Relaxed structures from a DFT study of these cases:
- tris(acetylacetonato)ruthenium adsorbed on a full inhibitor layer of acetic acid (bound by AcOH + NH2* → C2H3O2* + NH3; 4.3 per nm²) on amorphous Si3N4 with 4.3 NH2 and 4.3 NH per nm²
- the reaction N-H* + Ru(acac)3 → N-Ru(acac)2* + Hacac (Ru(acac)3 = tris(acetylacetonato)ruthenium) at a full inhibitor layer of acetic acid (bound by AcOH + NH2* → C2H3O2* + NH3; 4.3 per nm²) on amorphous Si3N4 with 4.3 NH2 and 4.3 NH per nm²
- the reaction [C2H3O2]* + Ru(acac)3 → acac* + [C2H3O2]Ru(acac)2 (Ru(acac)3 = tris(acetylacetonato)ruthenium) at a full inhibitor layer of acetic acid (bound by AcOH + NH2* → C2H3O2* + NH3; 4.3 per nm²) on amorphous Si3N4 with 4.3 NH2 and 4.3 NH per nm²
- tris(acetylacetonato)ruthenium adsorbed on a full inhibitor layer of acetic acid (bound by AcOH + NH2* → C2H3O2* + NH3; 4.3 per nm²), less one molecule per cell, on amorphous Si3N4 with 4.3 NH2 and 4.3 NH per nm²
- the reaction N-H* + Ru(acac)3 → N-Ru(acac)2* + Hacac (Ru(acac)3 = tris(acetylacetonato)ruthenium) at a full inhibitor layer of acetic acid (bound by AcOH + NH2* → C2H3O2* + NH3; 4.3 per nm²), less one molecule per cell, on amorphous Si3N4 with 4.3 NH2 and 4.3 NH per nm²
- the reaction [C2H3O2]* + Ru(acac)3 → acac* + [C2H3O2]Ru(acac)2 (Ru(acac)3 = tris(acetylacetonato)ruthenium) at a full inhibitor layer of acetic acid (bound by AcOH + NH2* → C2H3O2* + NH3; 4.3 per nm²), less one molecule per cell, on amorphous Si3N4 with 4.3 NH2 and 4.3 NH per nm²

They can include metastable forms and reference structures, such as a clean host or a free molecule. Learned potentials proposed many of the starting structures, and made any amorphous part.

A slab (C18H45N42O12RuSi31, net moment 1 μB), relaxed in r2SCAN+rVV10 with the first 39 atoms held:
149
Lattice="10.7284 0 0 0.5929 10.8538 0 0 0 30" pbc="T T F"
H 2.188 4.547 6
H 5.754 2.33 6.18
H 10.494 4.261 6.169
H 3.997 7.335 6.398
H 6.981 8.052 6.417
H 3.483 2.948 6.589
H 6.258 10.457 6.727
H 5.228 4.859 6.786
Si 1.007 4.577 6.898
H 1.956 8.568 7.009
H 10.335 1.802 7.178
N 3.734 6.919 7.282
Si 5.192 1.868 7.478
N 3.711 2.662 7.536
N 8.811 6.255 7.483
H 2.967 10.382 7.474
N 5.474 0.144 7.553
H 8.732 0.884 7.606
H 11.187 8.916 7.608
N 0.959 6.191 7.706
Si 7.428 7.49 7.714
N 8.138 0.096 7.828
Si 4.791 5.75 7.882
Si 2.231 7.385 7.867
N 10.335 8.554 8.019
N 1.193 3.546 8.275
Si 10.277 6.88 8.401
N 3.258 10.443 8.433
Si 10.619 2.415 8.501
N 6.178 6.616 8.522
Si 6.697 0.455 8.707
N 6.376 2.136 8.839
Si 2.889 3.427 8.774
Si 9.291 9.658 8.783
Si 8.696 4.95 8.914
N 7.897 8.588 8.904
N 9.094 3.269 8.985
N 3.942 4.813 9.137
N 2.371 7.853 9.543
Si 2.253 0.796 9.608
N 0.531 1.133 9.561
Si 3.476 9.262 9.635
Si 7.49 3.036 9.835
N 9.797 5.97 9.791
N 7.274 4.749 9.892
N 3.082 2.26 9.989
N 4.976 8.64 9.994
Si 6.627 8.931 10.014
Si 6.411 6.206 10.216
N 7.11 10.532 10.347
N 9.651 10.492 10.318
Si 3.928 5.089 10.829
N 3.387 10.562 10.806
Si 10.525 0.248 10.903
Si 1.978 7.088 11.117
N 6.988 7.627 11.116
N 5.001 6.291 11.228
N 2.299 5.352 11.273
N 7.762 2.455 11.452
Si 10.035 5.759 11.456
Si 8.437 10.304 11.516
Si 3.66 2.45 11.611
N 4.657 3.789 11.626
Si 4.742 7.953 11.634
N 0.937 9.672 11.672
N 10.516 4.12 11.815
N 0.392 7.053 11.768
N 3.055 8.03 12.141
N 4.734 1.248 12.198
N 10.467 1.363 12.252
Si 9.415 2.777 12.287
Si 1.442 4.239 12.311
Si 4.329 10.713 12.262
N 8.955 8.831 12.395
Si 6.443 1.722 12.491
N 2.204 2.7 12.538
N 8.709 6.013 12.505
Si 7.916 7.487 12.529
Si 10.637 8.537 12.497
H 4.891 4.095 12.568
N 5.205 9.291 12.667
N 7.336 0.335 12.882
Si 2.135 9.364 12.887
H 6.151 9.54 12.924
Si 1.261 1.4 13.18
H 8.509 5.279 13.179
N 2.314 0.009 13.306
O 6.202 2.774 13.778
H 7.963 10.751 13.797
N 9.01 3.258 13.889
O 1.35 4.865 13.888
O 6.919 7.365 13.866
N 0.899 8.727 13.951
O 3.564 5.207 14.063
H 9.819 3.654 14.355
H 8.625 2.539 14.493
C 2.462 5.191 14.568
O 0.667 1.732 14.709
C 6.538 8.209 14.844
O 7.067 9.276 15.041
C 6.331 2.546 15.095
H 4.481 8.174 15.191
O 6.949 1.605 15.544
H 5.713 4.555 15.454
H 5.238 6.618 15.498
H 8.069 5.659 15.628
C 5.367 7.69 15.614
O 2.579 2.334 15.716
O 9.859 7.429 15.669
C 1.398 2.077 15.777
C 5.639 3.576 15.922
Ru 0.656 8.755 15.862
H 4.578 3.315 15.954
C 2.205 5.5 16.006
H 4.663 10.767 15.979
O 2.315 9.888 16.092
H 1.163 5.745 16.189
H 2.85 6.319 16.324
H 2.481 4.612 16.581
C 8.243 6.035 16.636
C 8.987 7.338 16.587
H 5.445 7.983 16.659
H 10.468 2.827 16.875
H 6.047 3.575 16.93
C 0.568 2.129 17.019
O 10.336 9.993 17.01
C 4.343 10.647 17.014
C 3.115 9.785 17.077
H 0.123 1.146 17.19
H 8.875 5.303 17.151
H 7.301 6.109 17.177
H 3.518 0.794 17.388
C 8.672 8.35 17.514
H 7.486 0.523 17.597
O 0.957 7.751 17.571
C 9.237 9.617 17.578
H 5.16 10.235 17.606
H 1.174 2.436 17.868
H 7.806 8.179 18.138
C 2.938 8.934 18.186
C 8.549 10.712 18.33
C 1.926 7.998 18.375
H 8.682 0.443 18.896
H 3.699 8.984 18.955
H 7.782 10.323 18.997
H 2.022 6.077 19.285
C 1.931 7.121 19.594
H 0.976 7.218 20.114
H 2.743 7.366 20.276

A slab (C23H53N42O14RuSi31, net moment 1 μB), relaxed in r2SCAN+rVV10 with the first 39 atoms held:
164
Lattice="10.7284 0 0 0.5929 10.8538 0 0 0 30" pbc="T T F"
H 2.188 4.547 6
H 5.754 2.33 6.18
H 10.494 4.261 6.169
H 3.997 7.335 6.398
H 6.981 8.052 6.418
H 3.483 2.948 6.589
H 6.258 10.457 6.727
H 5.228 4.859 6.786
Si 1.007 4.577 6.898
H 1.956 8.568 7.009
H 10.335 1.802 7.178
N 3.734 6.919 7.282
Si 5.192 1.868 7.478
N 3.711 2.662 7.536
N 8.811 6.255 7.483
H 2.967 10.382 7.474
N 5.474 0.144 7.553
H 8.732 0.884 7.606
H 11.187 8.916 7.608
N 0.959 6.191 7.706
Si 7.428 7.49 7.714
N 8.138 0.096 7.828
Si 4.791 5.75 7.882
Si 2.231 7.385 7.867
N 10.335 8.554 8.019
N 1.193 3.546 8.275
Si 10.277 6.88 8.401
N 3.258 10.443 8.433
Si 10.619 2.415 8.501
N 6.178 6.616 8.522
Si 6.697 0.455 8.707
N 6.376 2.136 8.839
Si 2.889 3.427 8.774
Si 9.291 9.658 8.783
Si 8.696 4.95 8.914
N 7.897 8.588 8.904
N 9.094 3.269 8.985
N 3.942 4.813 9.137
N 2.371 7.853 9.543
Si 2.265 0.802 9.615
N 0.543 1.155 9.57
Si 3.476 9.26 9.632
N 9.797 5.959 9.788
Si 7.494 3.031 9.855
N 7.278 4.748 9.902
N 3.079 2.272 10.01
N 4.974 8.634 9.977
Si 6.621 8.934 10.005
Si 6.405 6.197 10.214
N 7.098 10.535 10.335
N 9.643 10.553 10.301
Si 3.933 5.065 10.826
N 3.411 10.562 10.804
Si 10.526 0.284 10.896
Si 1.993 7.06 11.098
N 6.946 7.632 11.127
N 4.991 6.277 11.214
N 2.312 5.326 11.291
N 7.768 2.469 11.488
Si 10.04 5.754 11.456
Si 8.429 10.339 11.489
Si 3.659 2.451 11.645
N 4.659 3.778 11.63
Si 4.768 7.94 11.616
N 0.964 9.682 11.564
N 0.398 7.055 11.71
N 10.518 4.122 11.85
N 3.068 8.001 12.127
N 4.734 1.248 12.223
N 10.478 1.348 12.302
N 8.965 8.849 12.298
Si 4.346 10.704 12.262
Si 9.43 2.775 12.358
Si 1.445 4.236 12.352
Si 10.64 8.567 12.363
Si 6.447 1.727 12.532
H 5.071 4.135 12.498
N 8.751 6.066 12.536
Si 7.928 7.524 12.506
N 2.192 2.687 12.582
N 5.205 9.276 12.662
Si 2.132 9.347 12.795
N 7.337 0.327 12.876
H 6.141 9.513 12.961
H 8.364 5.311 13.096
Si 1.266 1.372 13.228
N 2.906 10.82 13.295
O 6.335 4.731 13.729
N 0.841 8.782 13.816
H 7.946 10.71 13.776
O 1.394 5.02 13.856
O 7.013 7.501 13.888
O 6.269 2.511 13.983
N 9.084 3.191 13.967
H 9.755 3.808 14.409
C 6.347 3.759 14.452
O 3.511 4.636 14.532
H 0.929 8.04 14.492
C 2.466 5.238 14.636
H 8.799 2.49 14.655
O 0.952 1.674 14.864
C 6.587 8.266 14.896
O 6.93 9.412 15.066
H 2.683 7.256 15.176
H 5.11 6.76 15.255
H 9.044 7.646 15.489
C 2.263 6.349 15.621
H 2.846 9.969 15.647
H 1.101 10.137 15.653
H 1.21 6.491 15.842
C 5.678 7.507 15.81
C 1.558 1.113 15.9
C 6.423 3.818 15.937
C 2.015 10.499 16.118
H 7.475 3.908 16.224
H 9.839 9.069 16.212
O 8.708 1.431 16.266
H 5.889 4.699 16.281
H 6.028 2.91 16.388
C 9.295 8.148 16.421
H 5.035 8.199 16.351
H 2.811 6.143 16.538
H 6.305 6.972 16.53
C 2.3 1.825 16.811
O 1.238 3.901 16.833
H 8.366 8.443 16.916
O 9.891 5.972 17.058
C 2.23 3.188 17.165
H 2.022 10.278 17.186
C 9.151 1.973 17.275
H 3.964 4.334 17.337
C 10.046 7.21 17.306
O 9.295 3.266 17.358
H 2.922 1.216 17.458
C 3.314 3.77 18.013
Ru 10.588 4.519 18.255
C 10.874 7.753 18.31
H 9.017 0.149 18.367
H 10.903 8.833 18.373
C 9.483 1.125 18.486
H 3.922 3.002 18.487
H 10.566 1.009 18.56
H 2.901 4.457 18.749
C 0.998 7.046 19.143
O 1.107 5.764 19.189
H 9.142 1.6 19.407
O 0.652 3.138 19.466
O 9.197 5.093 19.532
H 2.962 7.554 19.791
H 1.772 8.849 20.042
C 1.928 7.773 20.069
C 0.341 3.055 20.7
C 9.184 4.706 20.753
H 0.934 1.05 21.09
H 7.138 5.15 21.127
H 1.787 7.406 21.088
H 2.208 2.238 21.321
C 10.05 3.776 21.336
C 1.144 2.052 21.475
C 8.11 5.352 21.579
H 8.249 6.436 21.567
H 9.901 3.577 22.389
H 0.92 2.074 22.54
H 8.111 4.999 22.608

A slab (C11H36N42O8Si31), relaxed in r2SCAN+rVV10 with the first 39 atoms held:
128
Lattice="10.7284 0 0 0.5929 10.8538 0 0 0 30" pbc="T T F"
H 2.188 4.547 6
H 5.754 2.33 6.18
H 10.494 4.261 6.169
H 3.997 7.335 6.398
H 6.981 8.052 6.417
H 3.483 2.948 6.589
H 6.258 10.457 6.727
H 5.228 4.859 6.786
Si 1.007 4.577 6.898
H 1.956 8.568 7.009
H 10.335 1.802 7.178
N 3.734 6.919 7.282
Si 5.192 1.868 7.478
N 3.711 2.662 7.536
N 8.811 6.255 7.483
H 2.967 10.382 7.474
N 5.474 0.144 7.553
H 8.732 0.884 7.606
H 11.187 8.916 7.608
N 0.959 6.191 7.706
Si 7.428 7.49 7.714
N 8.138 0.096 7.828
Si 4.791 5.75 7.882
Si 2.231 7.385 7.867
N 10.335 8.554 8.019
N 1.193 3.546 8.275
Si 10.277 6.88 8.401
N 3.258 10.443 8.433
Si 10.619 2.415 8.501
N 6.178 6.616 8.522
Si 6.697 0.455 8.707
N 6.376 2.136 8.839
Si 2.889 3.427 8.774
Si 9.291 9.658 8.783
Si 8.696 4.95 8.914
N 7.897 8.588 8.904
N 9.094 3.269 8.985
N 3.942 4.813 9.137
N 2.371 7.853 9.543
Si 2.264 0.801 9.611
N 0.542 1.142 9.559
Si 3.476 9.262 9.639
Si 7.489 3.033 9.848
N 9.794 5.969 9.787
N 7.279 4.75 9.904
N 3.08 2.269 10.004
N 4.977 8.644 9.992
Si 6.624 8.934 10.01
Si 6.405 6.202 10.216
N 7.109 10.535 10.34
N 9.655 10.523 10.302
Si 3.933 5.073 10.829
N 3.402 10.569 10.809
Si 10.535 0.259 10.891
Si 1.996 7.075 11.111
N 6.955 7.633 11.132
N 4.992 6.285 11.214
N 2.313 5.337 11.299
Si 10.041 5.756 11.449
N 7.762 2.456 11.474
Si 8.443 10.315 11.493
Si 3.671 2.453 11.628
N 4.669 3.78 11.617
Si 4.772 7.947 11.634
N 0.965 9.677 11.617
N 0.403 7.048 11.74
N 10.512 4.109 11.791
N 3.075 8.018 12.134
N 4.736 1.249 12.221
N 10.479 1.352 12.262
Si 9.427 2.769 12.305
Si 1.431 4.228 12.317
N 8.978 8.834 12.318
Si 4.34 10.706 12.268
Si 10.653 8.555 12.422
Si 6.45 1.709 12.524
H 5.087 4.135 12.483
N 8.753 6.05 12.533
Si 7.934 7.512 12.516
N 2.21 2.698 12.571
N 5.213 9.288 12.68
Si 2.14 9.349 12.848
N 7.332 0.302 12.876
H 6.164 9.536 12.921
H 8.348 5.287 13.066
Si 1.259 1.383 13.195
N 2.91 10.836 13.317
O 6.34 4.716 13.708
H 8.004 10.706 13.783
N 9.062 3.205 13.917
O 1.246 4.899 13.873
O 6.987 7.484 13.874
N 0.87 8.772 13.872
O 6.281 2.496 13.981
H 9.776 3.808 14.307
C 6.42 3.748 14.431
O 3.427 5.077 14.383
H 8.918 2.456 14.591
H 0.97 8.073 14.592
O 0.752 1.725 14.743
C 2.264 5.204 14.69
C 6.723 8.261 14.934
H 3.238 2.652 15.116
O 7.32 9.282 15.179
H 3.298 0.941 15.479
H 5.352 6.696 15.492
H 4.708 8.344 15.491
C 5.578 7.731 15.743
C 2.906 1.898 15.834
C 1.416 1.839 15.892
C 6.562 3.814 15.916
C 1.791 5.664 16.038
H 0.862 6.228 15.965
H 6.974 4.78 16.197
H 7.177 2.997 16.29
H 5.559 3.724 16.345
O 9.188 1.709 16.415
H 2.569 6.243 16.531
H 1.578 4.774 16.637
H 3.326 2.115 16.813
H 5.785 7.862 16.805
C 0.744 1.894 17.074
C 10.04 1.783 17.294
H 1.361 1.984 17.961
H 8.537 1.722 18.82
C 9.622 1.75 18.75
H 10.041 0.87 19.243
H 10.007 2.625 19.281

A molecule (C12H17O6Ru, net moment 1 μB), relaxed in r2SCAN+rVV10:
36
C12H17O6Ru
C -0.901 -2.925 -3.479
C -0.649 -2.241 -2.156
O 0.219 -1.257 -2.262
O -1.181 -2.589 -1.117
H 0.024 -3.381 -3.836
H -1.207 -2.192 -4.226
H -1.666 -3.688 -3.364
Ru 0.765 -0.022 -0.833
C -1.37 3.438 -2.122
C -0.451 2.593 -1.292
O -0.142 1.471 -1.812
C 0.034 3.074 -0.069
C 1.013 2.454 0.71
C 1.583 3.154 1.907
O 1.526 1.308 0.466
H -1.585 4.396 -1.654
H -0.921 3.606 -3.102
H -2.302 2.895 -2.287
H -0.3 4.053 0.244
H 1.112 4.118 2.083
H 2.656 3.297 1.765
H 1.46 2.521 2.788
C 2.358 -2.94 1.777
C 1.402 -1.949 1.187
O 1.803 -1.418 0.089
C 0.187 -1.688 1.815
C -0.834 -0.852 1.353
C -2.158 -0.831 2.052
O -0.795 -0.093 0.325
H 2.484 -3.771 1.08
H 2.013 -3.324 2.734
H 3.336 -2.472 1.899
H -0.021 -2.24 2.721
H -2.839 -1.482 1.497
H -2.08 -1.197 3.074
H -2.575 0.174 2.043

A molecule (C12H17O6Ru, net moment 1 μB), relaxed in r2SCAN+rVV10:
36
C12H17O6Ru
C 1.162 -1.88 -4.223
C 0.816 -1.318 -2.888
O -0.253 -1.65 -2.283
O 1.564 -0.464 -2.312
H 0.734 -1.236 -4.995
H 0.738 -2.875 -4.335
H 2.242 -1.898 -4.355
Ru 0.214 -0.342 -0.731
C -2.094 2.993 -2.001
C -1.11 2.183 -1.208
O -0.864 1.028 -1.693
C -0.523 2.729 -0.061
C 0.494 2.152 0.705
C 1.136 2.933 1.813
O 0.987 0.985 0.53
H -2.296 3.959 -1.546
H -1.706 3.145 -3.01
H -3.024 2.432 -2.098
H -0.826 3.731 0.211
H 0.663 3.9 1.961
H 2.193 3.082 1.584
H 1.089 2.356 2.739
C 2.121 -3.04 1.941
C 1.075 -2.126 1.375
O 1.305 -1.735 0.181
C -0.052 -1.8 2.138
C -1.163 -1.069 1.706
C -2.368 -0.94 2.59
O -1.284 -0.501 0.567
H 2.193 -3.935 1.319
H 1.904 -3.332 2.966
H 3.092 -2.544 1.9
H -0.107 -2.226 3.13
H -3.223 -1.417 2.106
H -2.212 -1.394 3.566
H -2.618 0.115 2.712
